Relaxed structures from a DFT study of self-trapped holes (a peroxide at charge +2) in amorphous In-Ga-Zn oxide (In:Ga:Zn = 1:4:1)

They can include metastable forms and reference structures, such as a clean host or a free molecule. Learned potentials proposed many of the starting structures, and made any amorphous part.

A periodic cell (Ga48In12O102Zn12, charge +2), relaxed in r2SCAN:
174
Lattice="13.0809 0 0 0 13.0809 0 0 0 13.0809" pbc="T T T"
Ga 7.617 8.467 0.054
O 4.415 8.272 0.175
Ga 1.325 10.948 0.211
Zn 3.576 0.853 0.257
O 9.122 1.915 0.448
O 2.207 12.565 0.488
O 12.842 1.792 0.728
O 9.332 8.593 0.699
O 1.445 7.086 0.782
O 3.412 3.601 0.977
Ga 4.917 4.672 1.057
O 7.993 12.798 1.203
O 6.46 3.776 1.346
O 9.268 5.085 1.332
O 4.684 11.237 1.265
In 6.822 1.66 1.476
O 12.431 5.768 1.517
O 11.922 8.502 1.484
Zn 6.591 11.453 1.454
Ga 11.418 12.184 1.514
O 1.911 9.876 1.671
O 0.072 11.652 1.66
Ga 4.976 7.86 1.848
O 6.781 8.204 1.872
Ga 9.857 2.009 2.178
Ga 10.895 5.061 2.22
O 4.565 6.096 2.224
Ga 10.299 9.102 2.211
Ga 1.696 12.95 2.234
O 3.154 1.213 2.3
Ga 0.358 7.292 2.263
Ga 3.474 10.486 2.434
O 10.43 10.893 2.428
O 10.606 0.41 2.518
Ga 12.834 2.334 2.455
O 11.187 3.232 2.491
Ga 2.791 2.993 2.601
Zn 7.78 4.455 2.578
Zn 8.989 12.147 2.839
O 8.29 2.481 2.966
O 1.069 3.486 3.009
Zn 0.324 10.149 2.975
O 6.006 0.787 3.174
O 4.285 8.992 3.185
O 0.424 0.763 3.261
O 7.258 10.784 3.273
Ga 7.443 8.936 3.397
O 2.958 11.989 3.401
O 1.753 6.342 3.562
O 9.232 8.553 3.6
Ga 4.321 0.246 3.672
Ga 3.492 5.734 3.721
O 0.158 8.364 3.757
O 3.702 3.891 3.937
O 10.742 5.74 3.925
O 7.765 5.65 4.038
Zn 7.385 1.637 4.541
Zn 9.223 6.853 4.47
Zn 0.762 4.565 4.579
O 0.058 11.222 4.632
O 8.449 12.759 4.633
Ga 0.024 13.06 4.893
O 6.359 3.273 4.996
O 6.624 8.57 5.026
Ga 7.058 11.53 4.991
O 3.873 1.286 5.142
O 4.402 6.497 5.123
Ga 1.13 7.518 5.123
O 5.375 12.177 5.209
O 12.248 3.513 5.255
In 4.5 8.615 5.253
O 11.493 0.657 5.518
Ga 4.619 2.939 5.505
Ga 7.436 4.665 5.521
Ga 10.92 4.723 5.455
Ga 9.741 0.348 5.81
O 2.507 8.607 5.789
O 0.994 5.865 5.965
O 8.665 1.778 6.136
O 1.066 0.821 6.172
O 9.207 4.395 6.218
Ga 0.158 10.286 6.197
O 8.956 7.412 6.386
O 7.82 10.58 6.445
Ga 4.73 0.231 6.544
Ga 7.646 8.719 6.582
O 3.761 4.084 6.726
O 0.158 8.492 6.683
Ga 4.632 5.7 6.761
O 11.505 5.894 6.774
In 12.565 2.163 6.871
O 6.474 5.441 6.897
O 4.742 9.781 7.018
O 5.294 1.847 7.199
O 1.455 11.162 7.17
O 11.757 10.558 7.295
Ga 9.216 2.954 7.458
Ga 3.241 10.744 7.532
O 9.75 12.586 7.471
Ga 0.167 5.552 7.624
Ga 10.169 6.754 7.644
O 3.527 12.528 7.629
Zn 1.963 8.27 7.69
O 0.608 3.75 7.805
Ga 1.569 13.01 7.806
Ga 8.198 11.689 7.926
O 4.173 6.843 8.092
Ga 11.404 12.069 8.148
O 6.81 12.824 8.095
O 12.616 0.397 8.222
O 10.854 2.569 8.206
O 6.954 8.189 8.229
In 2.581 3.342 8.273
Ga 6.613 1.53 8.428
Zn 12.149 8.981 8.36
O 7.8 2.954 8.601
In 7.38 6.154 8.61
O 1.593 6.606 8.606
O 2.128 1.451 8.82
O 10.432 8.211 8.754
O 9.368 5.63 8.901
In 4.977 8.716 8.852
O 2.915 9.578 8.989
O 12.345 6.058 9.253
O 8.626 10.591 9.326
Ga 3.22 6.323 9.697
In 11.403 1.252 9.831
O 0.386 8.97 9.774
O 1.626 12.17 9.814
O 3.248 4.459 9.887
Ga 9.437 9.033 10.025
O 11.139 12.169 9.971
O 6.066 1.837 10.218
O 6.403 5.316 10.157
Ga 0.514 7.138 10.206
Zn 7.072 3.52 10.386
Ga 1.546 10.374 10.366
Ga 1.743 0.813 10.528
In 10.857 5.417 10.483
O 5.406 10.734 10.455
O 4.643 7.527 10.555
O 0.071 1.605 10.917
In 7.447 10.736 11.046
O 9.8 1.305 11.141
O 7.995 8.694 11.136
O 4.849 12.01 11.086
O 2.085 6.765 11.161
O 10.731 9.567 11.265
Ga 6.011 0.469 11.4
Ga 5.691 6.35 11.503
Ga 11.511 11.233 11.473
O 7.679 12.719 11.524
O 2.84 1.715 11.712
O 11.323 3.711 11.728
O 8.432 4.091 11.682
O 12.494 6.763 11.769
In 3.03 3.802 11.892
O 9.828 6.541 11.851
O 0.164 10.851 11.864
O 2.538 9.965 11.966
Ga 9.713 2.866 12.058
Ga 12.913 2.772 12.314
O 0.995 4.214 12.35
O 4.611 5.157 12.383
In 4.577 10.24 12.504
Zn 2.623 7.955 12.603
Ga 9.088 0.154 12.653
In 11.074 8.045 12.671
Ga 8.562 5.593 12.773
O 7.039 6.668 12.769
O 10.65 12.185 12.866
Ga 0.438 5.821 13.007
O 6.749 10.149 12.966
O 5.485 1.031 13.053

A periodic cell (Ga48In12O102Zn12, charge +2), relaxed in HSE06:
174
Lattice="13.0809 0 0 0 13.0809 0 0 0 13.0809" pbc="T T T"
Ga 7.611 8.464 0.037
O 4.393 8.283 0.181
Ga 1.322 10.975 0.217
Zn 3.573 0.875 0.255
O 9.152 1.906 0.435
O 2.206 12.583 0.507
O 12.825 1.828 0.707
O 9.318 8.594 0.686
O 1.42 7.091 0.792
O 3.399 3.605 0.984
Ga 4.906 4.664 1.063
O 7.988 12.807 1.201
O 9.268 5.085 1.338
O 4.69 11.228 1.257
O 6.44 3.766 1.369
Zn 6.601 11.439 1.442
In 6.813 1.657 1.487
O 12.424 5.751 1.526
O 11.886 8.464 1.482
Ga 11.412 12.166 1.508
O 1.919 9.902 1.671
O 0.062 11.642 1.652
Ga 4.964 7.857 1.843
O 6.766 8.199 1.861
Ga 9.864 1.996 2.166
Ga 10.89 5.045 2.233
O 4.551 6.096 2.221
Ga 10.278 9.093 2.201
O 3.166 1.222 2.317
Ga 0.322 7.287 2.259
Ga 1.724 12.957 2.252
Ga 12.841 2.334 2.435
Ga 3.486 10.489 2.43
O 10.42 10.879 2.413
O 10.606 0.397 2.503
O 11.187 3.218 2.501
Ga 2.792 2.997 2.615
Zn 7.78 4.445 2.58
Zn 8.99 12.143 2.83
O 8.294 2.466 2.945
O 1.069 3.468 3.022
Zn 0.346 10.159 2.984
O 0.426 0.759 3.245
O 6.011 0.791 3.181
O 4.286 8.992 3.182
O 7.253 10.772 3.27
Ga 7.425 8.927 3.388
O 2.984 11.994 3.399
O 1.749 6.321 3.578
O 9.21 8.538 3.58
Ga 4.335 0.252 3.685
Ga 3.49 5.729 3.727
O 0.167 8.361 3.746
O 3.702 3.891 3.949
O 10.736 5.721 3.937
O 7.771 5.632 4.051
Zn 7.396 1.643 4.536
Zn 9.221 6.85 4.472
Zn 0.75 4.564 4.588
O 0.085 11.234 4.635
O 8.465 12.734 4.631
Ga 0.03 13.071 4.886
O 6.362 3.271 5.013
O 6.61 8.571 5.019
Ga 7.069 11.521 4.985
O 4.399 6.491 5.13
Ga 1.129 7.511 5.114
O 3.887 1.281 5.155
In 4.49 8.604 5.243
O 5.398 12.184 5.214
O 12.239 3.521 5.287
O 11.503 0.649 5.517
Ga 4.628 2.929 5.523
Ga 7.437 4.661 5.534
Ga 10.912 4.727 5.479
Ga 9.755 0.329 5.796
O 2.507 8.588 5.776
O 0.966 5.875 5.973
O 8.689 1.763 6.112
O 1.062 0.829 6.172
O 9.203 4.38 6.235
Ga 0.183 10.302 6.198
O 8.949 7.42 6.389
O 7.813 10.569 6.445
Ga 4.751 0.225 6.549
Ga 7.628 8.712 6.575
O 3.769 4.067 6.747
O 0.167 8.511 6.675
Ga 4.63 5.687 6.762
O 11.487 5.904 6.792
In 12.568 2.162 6.876
O 6.471 5.436 6.906
O 4.728 9.756 7.01
O 5.32 1.835 7.197
O 1.486 11.173 7.159
O 11.791 10.582 7.292
Ga 9.221 2.921 7.447
Ga 3.26 10.749 7.55
O 9.758 12.564 7.452
Ga 0.153 5.561 7.633
O 3.547 12.529 7.632
Ga 10.161 6.783 7.652
Zn 1.959 8.267 7.681
O 0.599 3.759 7.813
Ga 1.59 13.018 7.795
Ga 8.204 11.682 7.917
O 4.145 6.817 8.089
Ga 11.414 12.084 8.139
O 6.826 12.819 8.091
O 12.624 0.406 8.222
O 10.855 2.542 8.199
O 6.929 8.17 8.214
In 2.561 3.36 8.282
Zn 12.159 8.998 8.348
Ga 6.617 1.514 8.441
O 7.82 2.921 8.6
In 7.377 6.153 8.608
O 1.576 6.615 8.617
O 10.431 8.248 8.742
O 2.14 1.462 8.809
In 4.954 8.667 8.822
O 9.361 5.678 8.918
O 2.927 9.572 8.986
O 12.335 6.078 9.263
O 8.615 10.604 9.333
Ga 3.197 6.322 9.706
In 11.411 1.249 9.828
O 0.391 8.988 9.776
O 1.643 12.181 9.81
O 3.217 4.463 9.9
Ga 9.452 9.065 10.026
O 11.157 12.172 9.963
O 6.415 5.304 10.145
O 6.084 1.824 10.225
Ga 0.505 7.16 10.213
Zn 7.089 3.511 10.377
Ga 1.547 10.392 10.374
Ga 1.747 0.828 10.513
In 10.856 5.43 10.481
O 4.65 7.497 10.536
O 5.389 10.788 10.488
O 0.075 1.622 10.899
In 7.428 10.737 11.039
O 9.812 1.299 11.131
O 8.015 8.716 11.133
O 4.861 12.028 11.114
O 2.074 6.79 11.163
O 10.747 9.571 11.271
Ga 6.022 0.472 11.418
Ga 5.69 6.322 11.491
Ga 11.518 11.241 11.469
O 7.681 12.707 11.538
O 2.827 1.732 11.709
O 11.317 3.714 11.691
O 8.429 4.076 11.701
O 12.489 6.779 11.777
In 3.019 3.808 11.901
O 9.837 6.523 11.865
O 0.174 10.882 11.86
Ga 9.721 2.858 12.043
O 2.536 9.985 11.97
Ga 12.912 2.791 12.289
O 0.99 4.231 12.348
O 4.616 5.137 12.384
In 4.568 10.238 12.508
Zn 2.597 7.971 12.619
Ga 9.093 0.153 12.651
O 7.046 6.667 12.742
In 11.054 8.043 12.667
Ga 8.564 5.583 12.778
O 10.65 12.18 12.861
Ga 0.422 5.83 13.011
O 6.736 10.136 12.951
O 5.489 1.05 13.06

A periodic cell (Ga48In12O102Zn12, charge +1, net moment 1 μB), relaxed in r2SCAN:
174
Lattice="13.0809 0 0 0 13.0809 0 0 0 13.0809" pbc="T T T"
Ga 7.624 8.499 0.001
Zn 3.676 0.595 0.081
O 4.406 8.346 0.161
Ga 1.294 10.942 0.213
O 9.126 1.911 0.454
O 2.172 12.568 0.494
O 12.809 1.798 0.722
O 9.329 8.562 0.691
O 1.446 7.114 0.776
O 3.368 3.705 1.024
Ga 4.92 4.694 1.086
O 4.673 11.262 1.218
O 7.949 12.824 1.198
O 9.282 5.093 1.337
O 6.466 3.821 1.415
Zn 6.588 11.418 1.413
In 6.838 1.706 1.538
O 12.454 5.762 1.508
O 11.914 8.497 1.473
Ga 11.4 12.187 1.499
O 0.042 11.636 1.645
O 1.905 9.892 1.683
Ga 4.978 7.908 1.818
O 6.787 8.229 1.85
Ga 9.873 2.015 2.176
Ga 10.916 5.067 2.213
O 4.569 6.144 2.222
Ga 0.349 7.3 2.248
Ga 10.29 9.103 2.191
Ga 1.746 12.984 2.242
O 3.196 1.216 2.305
Ga 12.846 2.332 2.449
Ga 3.49 10.503 2.4
O 10.393 10.896 2.393
O 10.596 0.406 2.521
O 11.201 3.237 2.501
Ga 2.813 2.987 2.611
Zn 7.81 4.494 2.606
Zn 8.962 12.154 2.817
O 8.321 2.509 2.99
O 1.083 3.46 3.033
Zn 0.336 10.161 2.978
O 0.432 0.752 3.248
O 6.027 0.828 3.229
O 4.304 9.025 3.179
O 7.247 10.795 3.261
Ga 7.437 8.944 3.383
O 2.981 11.996 3.399
O 1.75 6.336 3.56
O 9.23 8.572 3.593
Ga 4.333 0.268 3.685
Ga 3.502 5.754 3.717
O 0.146 8.363 3.749
O 10.749 5.75 3.918
O 3.711 3.908 3.952
O 7.772 5.691 4.059
Zn 9.245 6.882 4.479
Zn 7.396 1.667 4.568
Zn 0.775 4.569 4.577
O 0.061 11.219 4.635
O 8.459 12.756 4.627
Ga 0.041 13.057 4.89
O 6.366 3.304 5.018
O 6.627 8.587 5.019
Ga 7.059 11.538 4.982
O 4.405 6.517 5.126
Ga 1.123 7.516 5.111
O 3.878 1.303 5.161
O 5.378 12.184 5.217
O 12.248 3.529 5.263
In 4.501 8.643 5.256
O 11.509 0.665 5.501
Ga 4.624 2.962 5.524
Ga 7.429 4.707 5.538
Ga 10.92 4.74 5.452
Ga 9.759 0.345 5.788
O 2.497 8.612 5.75
O 0.999 5.868 5.966
O 8.69 1.779 6.124
O 1.075 0.833 6.166
O 9.207 4.407 6.213
Ga 0.19 10.279 6.201
O 8.966 7.429 6.387
O 7.822 10.589 6.437
Ga 4.737 0.237 6.556
Ga 7.638 8.726 6.581
O 0.176 8.488 6.691
O 3.772 4.109 6.751
Ga 4.621 5.746 6.781
O 11.505 5.92 6.761
In 12.572 2.169 6.868
O 6.465 5.472 6.916
O 4.721 9.767 7.037
O 1.479 11.194 7.134
O 5.307 1.857 7.203
O 11.784 10.565 7.292
Ga 9.226 2.963 7.443
O 9.766 12.586 7.45
Ga 0.161 5.564 7.623
Ga 3.246 10.746 7.564
Ga 10.18 6.78 7.655
Zn 2.048 8.215 7.658
O 3.546 12.536 7.654
O 0.603 3.761 7.809
Ga 1.582 13.019 7.803
Ga 8.21 11.701 7.911
O 4.113 6.909 8.077
Ga 11.418 12.074 8.14
O 6.82 12.834 8.088
O 12.616 0.41 8.216
O 10.859 2.58 8.199
O 6.953 8.198 8.218
In 2.577 3.362 8.289
Ga 6.623 1.537 8.434
Zn 12.161 8.979 8.354
O 7.822 2.95 8.592
In 7.398 6.196 8.616
O 1.573 6.597 8.622
O 10.419 8.25 8.748
O 2.126 1.465 8.818
O 9.379 5.636 8.893
In 4.997 8.77 8.959
O 2.838 9.57 8.983
O 12.316 6.078 9.239
O 8.624 10.631 9.33
Ga 3.206 6.315 9.722
In 11.381 1.258 9.827
O 0.324 8.975 9.824
O 1.617 12.176 9.795
O 3.238 4.452 9.916
Ga 9.432 9.078 10.032
O 11.127 12.181 9.958
O 6.435 5.319 10.144
O 6.07 1.88 10.209
Ga 0.492 7.147 10.206
Zn 7.101 3.536 10.373
O 5.353 10.29 10.376
Ga 1.522 10.371 10.353
Ga 1.731 0.814 10.522
In 10.853 5.412 10.487
O 4.587 7.409 10.563
O 0.051 1.601 10.908
In 7.279 10.728 10.933
O 9.755 1.308 11.122
O 8.001 8.698 11.118
O 2.038 6.752 11.187
O 10.732 9.58 11.273
Ga 6.012 0.586 11.466
Ga 5.696 6.311 11.504
Ga 11.486 11.254 11.471
O 7.612 12.715 11.517
O 4.637 12.414 11.64
O 2.785 1.709 11.742
O 11.318 3.693 11.708
O 8.429 4.09 11.707
O 9.819 6.535 11.847
O 12.472 6.741 11.767
In 3.047 3.769 11.933
O 0.142 10.909 11.856
O 2.484 9.973 11.965
Ga 9.708 2.859 12.062
Ga 12.918 2.771 12.306
O 0.998 4.209 12.345
O 4.661 5.09 12.386
In 4.573 10.306 12.371
Ga 9.034 0.143 12.634
Zn 2.632 7.983 12.584
In 11.067 8.041 12.657
Ga 8.556 5.604 12.785
O 7.035 6.678 12.765
O 6.78 10.176 12.94
O 10.616 12.206 12.856
Ga 0.476 5.836 12.981
O 5.484 1.317 13.079

A periodic cell (Ga48In12O102Zn12, charge +1, net moment 1 μB), relaxed in HSE06:
174
Lattice="13.0809 0 0 0 13.0809 0 0 0 13.0809" pbc="T T T"
O 5.49 1.231 0.017
Zn 3.594 0.831 0.223
O 4.386 8.322 0.159
Ga 1.316 10.988 0.207
O 9.15 1.895 0.439
O 2.19 12.604 0.515
O 12.811 1.833 0.71
O 9.322 8.563 0.685
O 1.418 7.112 0.793
O 3.37 3.66 1.02
Ga 4.905 4.675 1.095
O 4.685 11.219 1.173
O 7.955 12.821 1.194
O 6.443 3.8 1.432
O 9.272 5.088 1.352
Zn 6.593 11.408 1.383
In 6.827 1.691 1.533
O 12.431 5.754 1.522
O 11.883 8.47 1.473
Ga 11.399 12.172 1.496
O 0.043 11.642 1.644
O 1.914 9.925 1.674
Ga 4.969 7.894 1.812
O 6.774 8.215 1.842
Ga 9.873 1.999 2.163
Ga 10.9 5.05 2.234
O 4.549 6.131 2.221
Ga 0.303 7.305 2.245
Ga 10.271 9.097 2.188
O 3.186 1.237 2.331
Ga 1.75 12.971 2.263
Ga 12.848 2.333 2.439
Ga 3.512 10.503 2.375
O 10.392 10.884 2.385
O 10.6 0.396 2.509
O 11.195 3.222 2.506
Ga 2.801 3.007 2.637
Zn 7.796 4.477 2.612
Zn 8.963 12.146 2.809
O 8.317 2.489 2.964
O 1.071 3.459 3.046
Zn 0.362 10.172 2.982
O 0.438 0.757 3.248
O 6.024 0.833 3.225
O 4.304 9.021 3.169
O 7.238 10.787 3.254
Ga 7.418 8.939 3.372
O 3.019 11.999 3.382
O 1.747 6.321 3.582
O 9.207 8.558 3.576
Ga 4.347 0.27 3.706
Ga 3.499 5.757 3.732
O 0.153 8.367 3.74
O 10.737 5.732 3.937
O 3.707 3.914 3.969
O 7.774 5.666 4.077
Zn 9.234 6.878 4.478
Zn 7.402 1.672 4.557
Zn 0.754 4.578 4.59
O 0.093 11.237 4.636
O 8.473 12.733 4.623
Ga 0.046 13.071 4.893
O 6.369 3.301 5.041
O 6.613 8.593 5.011
Ga 7.067 11.53 4.974
O 4.407 6.519 5.136
Ga 1.121 7.518 5.104
O 3.893 1.303 5.176
In 4.492 8.641 5.245
O 5.4 12.202 5.222
O 12.234 3.538 5.295
O 11.515 0.658 5.508
Ga 4.632 2.957 5.548
Ga 10.909 4.746 5.484
Ga 7.428 4.702 5.562
O 2.499 8.602 5.734
Ga 9.768 0.328 5.776
O 0.967 5.885 5.978
O 8.711 1.769 6.1
O 1.069 0.847 6.176
O 9.201 4.393 6.239
Ga 0.213 10.299 6.2
O 8.96 7.442 6.386
O 7.812 10.582 6.435
Ga 4.758 0.236 6.568
Ga 7.621 8.722 6.573
O 0.189 8.512 6.681
O 3.781 4.105 6.772
Ga 4.62 5.748 6.789
O 11.485 5.927 6.79
In 12.572 2.173 6.877
O 6.461 5.468 6.934
O 4.703 9.752 7.029
O 1.504 11.213 7.123
O 5.322 1.851 7.214
O 11.815 10.591 7.289
Ga 9.229 2.928 7.438
O 9.769 12.567 7.433
Ga 0.149 5.575 7.638
Zn 2.058 8.214 7.646
Ga 3.257 10.756 7.574
Ga 10.165 6.808 7.662
O 3.561 12.541 7.659
O 0.6 3.771 7.812
Ga 1.599 13.031 7.803
Ga 8.211 11.694 7.904
O 4.088 6.914 8.07
Ga 11.423 12.09 8.133
O 6.83 12.831 8.08
O 12.62 0.422 8.22
O 10.858 2.555 8.198
O 6.932 8.184 8.202
In 2.562 3.38 8.292
Zn 12.18 8.997 8.34
Ga 6.621 1.522 8.455
O 7.839 2.914 8.598
In 7.384 6.203 8.628
O 1.558 6.614 8.629
O 10.434 8.28 8.738
O 2.142 1.48 8.817
O 9.364 5.691 8.918
In 4.991 8.764 8.952
O 2.839 9.579 8.979
O 12.317 6.08 9.263
O 8.623 10.638 9.33
Ga 3.191 6.332 9.721
In 11.396 1.255 9.829
O 0.329 8.994 9.828
O 1.631 12.194 9.792
O 3.212 4.47 9.913
Ga 9.461 9.107 10.028
O 11.147 12.184 9.952
O 6.444 5.305 10.147
O 6.091 1.861 10.229
Ga 0.488 7.168 10.214
Zn 7.118 3.526 10.369
O 5.371 10.252 10.368
Ga 1.531 10.387 10.354
Ga 1.746 0.83 10.518
In 10.849 5.424 10.487
O 4.601 7.382 10.541
O 0.063 1.617 10.899
In 7.277 10.709 10.925
O 9.773 1.297 11.114
O 8.043 8.704 11.113
O 2.034 6.775 11.187
O 10.755 9.588 11.28
Ga 6.019 0.566 11.481
Ga 5.689 6.288 11.501
Ga 11.505 11.263 11.468
O 4.677 12.332 11.484
O 7.618 12.689 11.527
O 2.789 1.75 11.733
O 11.313 3.694 11.679
O 8.43 4.072 11.724
O 12.47 6.767 11.778
In 3.021 3.811 11.922
O 9.837 6.506 11.877
O 0.163 10.949 11.853
Ga 9.716 2.845 12.049
O 2.487 9.986 11.966
Ga 12.915 2.789 12.289
In 4.579 10.258 12.349
O 0.987 4.231 12.353
O 4.652 5.078 12.397
Ga 9.042 0.132 12.631
Zn 2.595 7.996 12.608
O 7.044 6.671 12.741
In 11.048 8.044 12.655
Ga 8.558 5.587 12.794
O 6.78 10.15 12.92
O 10.623 12.2 12.853
Ga 0.442 5.846 12.996
Ga 7.628 8.486 13.064
